Relaxed point defects in MoTe2 (P63/mmc)

Each is one defect in a periodic cell, named by the atoms that it adds and removes. Nearby atoms may have rearranged, and its site needn't be the most stable one. Unless it was free, the lattice is the bulk crystal's, which may come from another functional.

One Te vacancy (Mo24Te47), relaxed in r2SCAN+rVV10:
71
Lattice="-10.6262 -6.1351 0 10.6262 -6.1351 0 0 0 14.1798" pbc="T T T"
Te 0 -8.171 1.744
Te -8.847 -5.117 1.744
Te 8.847 -5.117 1.744
Te -3.545 -8.178 1.75
Te 3.545 -8.178 1.75
Te -5.31 -5.113 1.754
Te -1.772 -5.11 1.754
Te 1.772 -5.11 1.754
Te 5.31 -5.113 1.754
Te -3.544 -2.047 1.754
Te 0 -2.048 1.75
Te 3.544 -2.047 1.754
Mo 0 -10.225 3.523
Mo -5.313 -7.158 3.549
Mo -1.771 -7.159 3.544
Mo 1.771 -7.159 3.544
Mo 5.313 -7.158 3.549
Mo -7.085 -4.09 3.544
Mo 0 -4.09 3.549
Mo 7.085 -4.09 3.544
Mo -1.77 -1.022 3.544
Mo 1.77 -1.022 3.544
Mo -3.542 -4.09 3.552
Mo 3.542 -4.09 3.552
Te -1.76 -11.241 5.331
Te 1.76 -11.241 5.331
Te -7.088 -8.176 5.344
Te -3.539 -8.182 5.341
Te 0 -8.193 5.331
Te 3.539 -8.182 5.341
Te 7.088 -8.176 5.344
Te -5.318 -5.111 5.344
Te -1.77 -5.117 5.344
Te 1.77 -5.117 5.344
Te 5.318 -5.111 5.344
Te 0 -2.041 5.341
Te -3.426 -10.235 8.84
Te 3.426 -10.235 8.84
Te -1.704 -7.253 8.84
Te 1.704 -7.253 8.84
Te -5.286 -7.173 8.819
Te 5.286 -7.173 8.819
Te -8.904 -7.052 8.84
Te 8.904 -7.052 8.84
Te -3.542 -4.09 8.806
Te 0 -4.058 8.819
Te 3.542 -4.09 8.806
Mo -7.088 -8.167 10.597
Mo -3.501 -8.204 10.625
Mo 3.501 -8.204 10.625
Mo 7.088 -8.167 10.597
Mo -5.327 -5.115 10.597
Mo -1.762 -5.123 10.597
Mo 1.762 -5.123 10.597
Mo 5.327 -5.115 10.597
Mo 0 -1.998 10.625
Mo -1.64 -11.172 10.68
Mo 1.64 -11.172 10.68
Mo 0 -8.331 10.68
Te -5.307 -7.161 12.387
Te -1.734 -7.166 12.41
Te 1.734 -7.166 12.41
Te 5.307 -7.161 12.387
Te -8.844 -7.121 12.41
Te 8.844 -7.121 12.41
Te -7.11 -4.118 12.41
Te -3.542 -4.09 12.381
Te 0 -4.083 12.387
Te 3.542 -4.09 12.381
Te 7.11 -4.118 12.41
Te 0 -10.225 12.574
